Relaxed structures from a DFT study of CH3CHC(O)CCHCHC adsorbed on Ir(111)

They can include metastable forms and reference structures, such as a clean host or a free molecule. Learned potentials proposed many of the starting structures, and made any amorphous part.

A slab (C7H6Ir96O), relaxed in rev-vdW-DF2 with the first 64 atoms held:
110
Lattice="10.9144 0 0 -5.4572 9.4522 0 0 0 27.5" pbc="T T F"
Ir 1.364 0.788 6
Ir 4.093 0.788 6
Ir 6.822 0.788 6
Ir 9.55 0.788 6
Ir 0 3.151 6
Ir 2.729 3.151 6
Ir 5.457 3.151 6
Ir 8.186 3.151 6
Ir -1.364 5.514 6
Ir 1.364 5.514 6
Ir 4.093 5.514 6
Ir 6.822 5.514 6
Ir -2.729 7.877 6
Ir 0 7.877 6
Ir 2.729 7.877 6
Ir 5.457 7.877 6
Ir 0 0 8.228
Ir 2.729 0 8.228
Ir 5.457 0 8.228
Ir 8.186 0 8.228
Ir -1.364 2.363 8.228
Ir 1.364 2.363 8.228
Ir 4.093 2.363 8.228
Ir 6.822 2.363 8.228
Ir -2.729 4.726 8.228
Ir 0 4.726 8.228
Ir 2.729 4.726 8.228
Ir 5.457 4.726 8.228
Ir -4.093 7.089 8.228
Ir -1.364 7.089 8.228
Ir 1.364 7.089 8.228
Ir 4.093 7.089 8.228
Ir 0 1.575 10.456
Ir 2.729 1.575 10.456
Ir 5.457 1.575 10.456
Ir 8.186 1.575 10.456
Ir -1.364 3.938 10.456
Ir 1.364 3.938 10.456
Ir 4.093 3.938 10.456
Ir 6.822 3.938 10.456
Ir -2.729 6.301 10.456
Ir 0 6.301 10.456
Ir 2.729 6.301 10.456
Ir 5.457 6.301 10.456
Ir -4.093 8.665 10.456
Ir -1.364 8.665 10.456
Ir 1.364 8.665 10.456
Ir 4.093 8.665 10.456
Ir 1.364 0.788 12.684
Ir 4.093 0.788 12.684
Ir 6.822 0.788 12.684
Ir 9.55 0.788 12.684
Ir 0 3.151 12.684
Ir 2.729 3.151 12.684
Ir 5.457 3.151 12.684
Ir 8.186 3.151 12.684
Ir -1.364 5.514 12.684
Ir 1.364 5.514 12.684
Ir 4.093 5.514 12.684
Ir 6.822 5.514 12.684
Ir -2.729 7.877 12.684
Ir 0 7.877 12.684
Ir 2.729 7.877 12.684
Ir 5.457 7.877 12.684
Ir 5.464 0.002 14.922
Ir 1.375 2.357 14.893
Ir 4.118 2.351 14.918
Ir 6.816 2.352 14.919
Ir 9.549 2.353 14.883
Ir 0.003 4.727 14.884
Ir 2.739 4.73 14.919
Ir 5.454 4.736 14.906
Ir 8.183 4.721 14.892
Ir -1.358 7.103 14.929
Ir 1.372 7.094 14.91
Ir 4.096 7.088 14.883
Ir 6.814 7.083 14.898
Ir -5.446 9.435 14.89
Ir -2.702 9.44 14.928
Ir 2.727 9.436 14.898
Ir 0.008 1.57 17.076
Ir 2.711 1.586 17.074
Ir 8.228 1.593 17.06
Ir -1.361 3.927 17.073
Ir 1.355 3.912 17.077
Ir 4.097 3.907 17.076
Ir 6.826 3.95 17.085
Ir -0.006 6.242 17.055
Ir 2.693 6.238 17.147
Ir -2.746 6.271 17.086
Ir -1.396 8.633 17.147
Ir -4.069 8.674 17.072
Ir 1.392 8.657 17.113
Ir 4.113 8.736 17.139
Ir 5.474 1.593 17.205
Ir 5.49 6.284 17.218
C 4.084 7.181 18.38
C 1.309 8.485 19.103
O -1.055 8.68 19.23
C 3.094 6.779 19.342
C 0.099 9.296 19.275
C 5.592 1.309 19.372
H 6.587 1.673 19.663
H 3.481 1.582 19.828
C 2.025 7.632 19.875
H 4.485 3.048 20.007
H 3.349 5.906 19.954
C 4.465 1.958 20.149
H 1.765 7.496 20.932
H 4.575 1.747 21.228

A slab (C7H6Ir96O), relaxed in rev-vdW-DF2 with the first 64 atoms held:
110
Lattice="10.9144 0 0 -5.4572 9.4522 0 0 0 27.5" pbc="T T F"
Ir 1.364 0.788 6
Ir 4.093 0.788 6
Ir 6.822 0.788 6
Ir 9.55 0.788 6
Ir 0 3.151 6
Ir 2.729 3.151 6
Ir 5.457 3.151 6
Ir 8.186 3.151 6
Ir -1.364 5.514 6
Ir 1.364 5.514 6
Ir 4.093 5.514 6
Ir 6.822 5.514 6
Ir -2.729 7.877 6
Ir 0 7.877 6
Ir 2.729 7.877 6
Ir 5.457 7.877 6
Ir 0 0 8.228
Ir 2.729 0 8.228
Ir 5.457 0 8.228
Ir 8.186 0 8.228
Ir -1.364 2.363 8.228
Ir 1.364 2.363 8.228
Ir 4.093 2.363 8.228
Ir 6.822 2.363 8.228
Ir -2.729 4.726 8.228
Ir 0 4.726 8.228
Ir 2.729 4.726 8.228
Ir 5.457 4.726 8.228
Ir -4.093 7.089 8.228
Ir -1.364 7.089 8.228
Ir 1.364 7.089 8.228
Ir 4.093 7.089 8.228
Ir 0 1.575 10.456
Ir 2.729 1.575 10.456
Ir 5.457 1.575 10.456
Ir 8.186 1.575 10.456
Ir -1.364 3.938 10.456
Ir 1.364 3.938 10.456
Ir 4.093 3.938 10.456
Ir 6.822 3.938 10.456
Ir -2.729 6.301 10.456
Ir 0 6.301 10.456
Ir 2.729 6.301 10.456
Ir 5.457 6.301 10.456
Ir -4.093 8.665 10.456
Ir -1.364 8.665 10.456
Ir 1.364 8.665 10.456
Ir 4.093 8.665 10.456
Ir 1.364 0.788 12.684
Ir 4.093 0.788 12.684
Ir 6.822 0.788 12.684
Ir 9.55 0.788 12.684
Ir 0 3.151 12.684
Ir 2.729 3.151 12.684
Ir 5.457 3.151 12.684
Ir 8.186 3.151 12.684
Ir -1.364 5.514 12.684
Ir 1.364 5.514 12.684
Ir 4.093 5.514 12.684
Ir 6.822 5.514 12.684
Ir -2.729 7.877 12.684
Ir 0 7.877 12.684
Ir 2.729 7.877 12.684
Ir 5.457 7.877 12.684
Ir -1.358 2.353 14.88
Ir 1.379 2.363 14.905
Ir 4.09 2.378 14.903
Ir 6.82 2.363 14.877
Ir 0.022 4.715 14.89
Ir 2.731 4.739 14.883
Ir 5.441 4.731 14.893
Ir 8.183 4.724 14.888
Ir -1.334 7.083 14.94
Ir 1.369 7.09 14.913
Ir 4.064 7.066 14.928
Ir 6.816 7.08 14.897
Ir -5.45 9.438 14.892
Ir -2.685 9.429 14.939
Ir 0.008 9.447 14.922
Ir 2.73 9.437 14.895
Ir 8.218 1.608 17.044
Ir 0.003 1.544 17.069
Ir 2.741 1.526 17.076
Ir 5.441 1.641 17.062
Ir -1.41 3.902 17.057
Ir 1.31 3.852 17.109
Ir 6.81 3.949 17.082
Ir -0.074 6.199 17.122
Ir -2.756 6.281 17.071
Ir 5.473 6.32 17.083
Ir -4.087 8.652 17.083
Ir 4.137 8.675 17.071
Ir 4.128 3.928 17.197
Ir -1.343 8.632 17.205
Ir 1.413 8.823 17.185
Ir 2.698 6.414 17.323
C 2.763 4.695 18.39
C 1.143 6.729 18.748
C 0.63 8.09 19.104
C 1.616 4.387 19.215
O -0.691 8.318 19.195
C 0.724 5.522 19.376
C 1.58 9.107 19.417
H 5.636 1.29 19.68
H 2.588 8.76 19.665
H 7.354 1.728 19.941
H 1.573 3.529 19.89
C 6.605 0.934 20.071
H -0.102 5.51 20.093
H 6.475 0.756 21.154

A slab (C7H6Ir96O), relaxed in rev-vdW-DF2 with the first 64 atoms held:
110
Lattice="10.9144 0 0 -5.4572 9.4522 0 0 0 27.5" pbc="T T F"
Ir 1.364 0.788 6
Ir 4.093 0.788 6
Ir 6.822 0.788 6
Ir 9.55 0.788 6
Ir 0 3.151 6
Ir 2.729 3.151 6
Ir 5.457 3.151 6
Ir 8.186 3.151 6
Ir -1.364 5.514 6
Ir 1.364 5.514 6
Ir 4.093 5.514 6
Ir 6.822 5.514 6
Ir -2.729 7.877 6
Ir 0 7.877 6
Ir 2.729 7.877 6
Ir 5.457 7.877 6
Ir 0 0 8.228
Ir 2.729 0 8.228
Ir 5.457 0 8.228
Ir 8.186 0 8.228
Ir -1.364 2.363 8.228
Ir 1.364 2.363 8.228
Ir 4.093 2.363 8.228
Ir 6.822 2.363 8.228
Ir -2.729 4.726 8.228
Ir 0 4.726 8.228
Ir 2.729 4.726 8.228
Ir 5.457 4.726 8.228
Ir -4.093 7.089 8.228
Ir -1.364 7.089 8.228
Ir 1.364 7.089 8.228
Ir 4.093 7.089 8.228
Ir 0 1.575 10.456
Ir 2.729 1.575 10.456
Ir 5.457 1.575 10.456
Ir 8.186 1.575 10.456
Ir -1.364 3.938 10.456
Ir 1.364 3.938 10.456
Ir 4.093 3.938 10.456
Ir 6.822 3.938 10.456
Ir -2.729 6.301 10.456
Ir 0 6.301 10.456
Ir 2.729 6.301 10.456
Ir 5.457 6.301 10.456
Ir -4.093 8.665 10.456
Ir -1.364 8.665 10.456
Ir 1.364 8.665 10.456
Ir 4.093 8.665 10.456
Ir 1.364 0.788 12.684
Ir 4.093 0.788 12.684
Ir 6.822 0.788 12.684
Ir 9.55 0.788 12.684
Ir 0 3.151 12.684
Ir 2.729 3.151 12.684
Ir 5.457 3.151 12.684
Ir 8.186 3.151 12.684
Ir -1.364 5.514 12.684
Ir 1.364 5.514 12.684
Ir 4.093 5.514 12.684
Ir 6.822 5.514 12.684
Ir -2.729 7.877 12.684
Ir 0 7.877 12.684
Ir 2.729 7.877 12.684
Ir 5.457 7.877 12.684
Ir 0.004 0.008 14.892
Ir 2.737 0.008 14.882
Ir 4.1 2.349 14.902
Ir 6.823 2.339 14.915
Ir -1.36 2.383 14.917
Ir 1.365 2.387 14.926
Ir -2.712 4.719 14.915
Ir -0.001 4.723 14.923
Ir 2.717 4.716 14.927
Ir 5.468 4.713 14.896
Ir -4.078 7.084 14.886
Ir -1.342 7.091 14.908
Ir 1.366 7.085 14.911
Ir 4.096 7.081 14.883
Ir 0 9.45 14.882
Ir 2.727 9.446 14.912
Ir 0.009 1.544 17.071
Ir 2.712 1.57 17.07
Ir 8.228 1.573 17.077
Ir 1.419 3.912 17.143
Ir 4.143 3.917 17.079
Ir 6.818 3.915 17.079
Ir -2.755 6.314 17.063
Ir 0.002 6.315 17.118
Ir 2.798 6.302 17.055
Ir 5.475 6.291 17.073
Ir -1.427 8.639 17.138
Ir -4.082 8.656 17.074
Ir 4.14 8.653 17.08
Ir 5.468 1.583 17.215
Ir -1.388 3.936 17.211
Ir 1.468 8.641 17.153
C -0.051 9.362 18.377
C 0.2 6.321 19.112
O 1.206 4.172 19.207
C 0.095 4.869 19.273
C 0.787 8.719 19.349
C -1.181 4.156 19.379
H -1.003 3.131 19.731
H -2.49 5.87 19.712
C 0.584 7.367 19.882
H 7.657 4.285 19.974
H 1.41 9.381 19.962
C -2.32 4.848 20.095
H 0.833 7.21 20.938
H -2.103 4.927 21.176

A slab (C7H6Ir96O), relaxed in rev-vdW-DF2 with the first 64 atoms held:
110
Lattice="10.9144 0 0 -5.4572 9.4522 0 0 0 27.5" pbc="T T F"
Ir 1.364 0.788 6
Ir 4.093 0.788 6
Ir 6.822 0.788 6
Ir 9.55 0.788 6
Ir 0 3.151 6
Ir 2.729 3.151 6
Ir 5.457 3.151 6
Ir 8.186 3.151 6
Ir -1.364 5.514 6
Ir 1.364 5.514 6
Ir 4.093 5.514 6
Ir 6.822 5.514 6
Ir -2.729 7.877 6
Ir 0 7.877 6
Ir 2.729 7.877 6
Ir 5.457 7.877 6
Ir 0 0 8.228
Ir 2.729 0 8.228
Ir 5.457 0 8.228
Ir 8.186 0 8.228
Ir -1.364 2.363 8.228
Ir 1.364 2.363 8.228
Ir 4.093 2.363 8.228
Ir 6.822 2.363 8.228
Ir -2.729 4.726 8.228
Ir 0 4.726 8.228
Ir 2.729 4.726 8.228
Ir 5.457 4.726 8.228
Ir -4.093 7.089 8.228
Ir -1.364 7.089 8.228
Ir 1.364 7.089 8.228
Ir 4.093 7.089 8.228
Ir 0 1.575 10.456
Ir 2.729 1.575 10.456
Ir 5.457 1.575 10.456
Ir 8.186 1.575 10.456
Ir -1.364 3.938 10.456
Ir 1.364 3.938 10.456
Ir 4.093 3.938 10.456
Ir 6.822 3.938 10.456
Ir -2.729 6.301 10.456
Ir 0 6.301 10.456
Ir 2.729 6.301 10.456
Ir 5.457 6.301 10.456
Ir -4.093 8.665 10.456
Ir -1.364 8.665 10.456
Ir 1.364 8.665 10.456
Ir 4.093 8.665 10.456
Ir 1.364 0.788 12.684
Ir 4.093 0.788 12.684
Ir 6.822 0.788 12.684
Ir 9.55 0.788 12.684
Ir 0 3.151 12.684
Ir 2.729 3.151 12.684
Ir 5.457 3.151 12.684
Ir 8.186 3.151 12.684
Ir -1.364 5.514 12.684
Ir 1.364 5.514 12.684
Ir 4.093 5.514 12.684
Ir 6.822 5.514 12.684
Ir -2.729 7.877 12.684
Ir 0 7.877 12.684
Ir 2.729 7.877 12.684
Ir 5.457 7.877 12.684
Ir -1.355 2.375 14.931
Ir 1.364 2.359 14.893
Ir 4.094 2.357 14.895
Ir 6.832 2.362 14.894
Ir -2.704 4.731 14.935
Ir 0 4.731 14.917
Ir 2.732 4.736 14.901
Ir 5.463 4.727 14.892
Ir -4.069 7.074 14.928
Ir -1.361 7.081 14.906
Ir 1.364 7.092 14.91
Ir 4.098 7.093 14.905
Ir -2.726 9.438 14.892
Ir -0.007 9.444 14.872
Ir 2.732 9.441 14.899
Ir 5.452 9.435 14.894
Ir 0.014 1.522 17.073
Ir 2.734 1.556 17.077
Ir 5.476 1.556 17.074
Ir 8.185 1.605 17.076
Ir -1.332 3.894 17.143
Ir 1.422 3.888 17.059
Ir 4.117 3.903 17.074
Ir 6.806 3.912 17.072
Ir 0.043 6.312 17.11
Ir 5.501 6.264 17.082
Ir -4.103 8.665 17.076
Ir -1.351 8.699 17.058
Ir 2.786 6.202 17.171
Ir -2.726 6.327 17.205
Ir 1.348 8.715 17.158
Ir 4.106 8.653 17.227
C 2.639 7.899 18.416
C 0.128 6.154 19.093
O -1.217 4.196 19.229
C -1.179 5.505 19.262
C -2.427 6.271 19.368
C 2.498 6.839 19.369
H -2.242 7.312 19.664
H 7.192 4.579 19.82
C 1.22 6.33 19.881
H 6.429 6.183 20.008
H 3.374 6.623 19.991
C 7.363 5.617 20.144
H 1.199 6.013 20.93
H 7.605 5.602 21.222

A slab (C7H6Ir96O), relaxed in rev-vdW-DF2 with the first 64 atoms held:
110
Lattice="10.9144 0 0 -5.4572 9.4522 0 0 0 27.5" pbc="T T F"
Ir 1.364 0.788 6
Ir 4.093 0.788 6
Ir 6.822 0.788 6
Ir 9.55 0.788 6
Ir 0 3.151 6
Ir 2.729 3.151 6
Ir 5.457 3.151 6
Ir 8.186 3.151 6
Ir -1.364 5.514 6
Ir 1.364 5.514 6
Ir 4.093 5.514 6
Ir 6.822 5.514 6
Ir -2.729 7.877 6
Ir 0 7.877 6
Ir 2.729 7.877 6
Ir 5.457 7.877 6
Ir 0 0 8.228
Ir 2.729 0 8.228
Ir 5.457 0 8.228
Ir 8.186 0 8.228
Ir -1.364 2.363 8.228
Ir 1.364 2.363 8.228
Ir 4.093 2.363 8.228
Ir 6.822 2.363 8.228
Ir -2.729 4.726 8.228
Ir 0 4.726 8.228
Ir 2.729 4.726 8.228
Ir 5.457 4.726 8.228
Ir -4.093 7.089 8.228
Ir -1.364 7.089 8.228
Ir 1.364 7.089 8.228
Ir 4.093 7.089 8.228
Ir 0 1.575 10.456
Ir 2.729 1.575 10.456
Ir 5.457 1.575 10.456
Ir 8.186 1.575 10.456
Ir -1.364 3.938 10.456
Ir 1.364 3.938 10.456
Ir 4.093 3.938 10.456
Ir 6.822 3.938 10.456
Ir -2.729 6.301 10.456
Ir 0 6.301 10.456
Ir 2.729 6.301 10.456
Ir 5.457 6.301 10.456
Ir -4.093 8.665 10.456
Ir -1.364 8.665 10.456
Ir 1.364 8.665 10.456
Ir 4.093 8.665 10.456
Ir 1.364 0.788 12.684
Ir 4.093 0.788 12.684
Ir 6.822 0.788 12.684
Ir 9.55 0.788 12.684
Ir 0 3.151 12.684
Ir 2.729 3.151 12.684
Ir 5.457 3.151 12.684
Ir 8.186 3.151 12.684
Ir -1.364 5.514 12.684
Ir 1.364 5.514 12.684
Ir 4.093 5.514 12.684
Ir 6.822 5.514 12.684
Ir -2.729 7.877 12.684
Ir 0 7.877 12.684
Ir 2.729 7.877 12.684
Ir 5.457 7.877 12.684
Ir 5.469 0.004 14.92
Ir 1.374 2.363 14.899
Ir 4.116 2.353 14.917
Ir 6.812 2.351 14.925
Ir 9.548 2.352 14.892
Ir 0.008 4.727 14.889
Ir 2.74 4.731 14.922
Ir 5.456 4.733 14.906
Ir 8.186 4.718 14.893
Ir -1.355 7.092 14.902
Ir 1.376 7.096 14.916
Ir 4.095 7.09 14.883
Ir 6.815 7.083 14.896
Ir 2.72 9.433 14.908
Ir 5.465 9.436 14.892
Ir -2.72 9.451 14.891
Ir 0.017 1.57 17.079
Ir 2.73 1.566 17.079
Ir 8.23 1.591 17.066
Ir -1.356 3.93 17.076
Ir 1.357 3.916 17.079
Ir 4.103 3.902 17.076
Ir 6.833 3.953 17.082
Ir 2.69 6.242 17.146
Ir -2.73 6.29 17.09
Ir -0.018 6.272 17.067
Ir -1.383 8.644 17.074
Ir -4.043 8.675 17.069
Ir 4.119 8.736 17.134
Ir 5.469 1.561 17.221
Ir 5.504 6.28 17.202
Ir 1.37 8.667 17.164
C 4.108 7.169 18.358
C 1.409 8.576 19.155
C 5.686 1.422 19.362
C 3.145 6.785 19.352
H 6.687 1.871 19.515
H 4.617 3.243 19.845
C 0.333 9.427 19.783
C 2.117 7.661 19.886
H 3.625 1.759 19.971
H 3.406 5.915 19.965
C 4.628 2.182 20.141
O -0.434 8.922 20.594
H 1.861 7.533 20.945
H 4.832 2.123 21.224
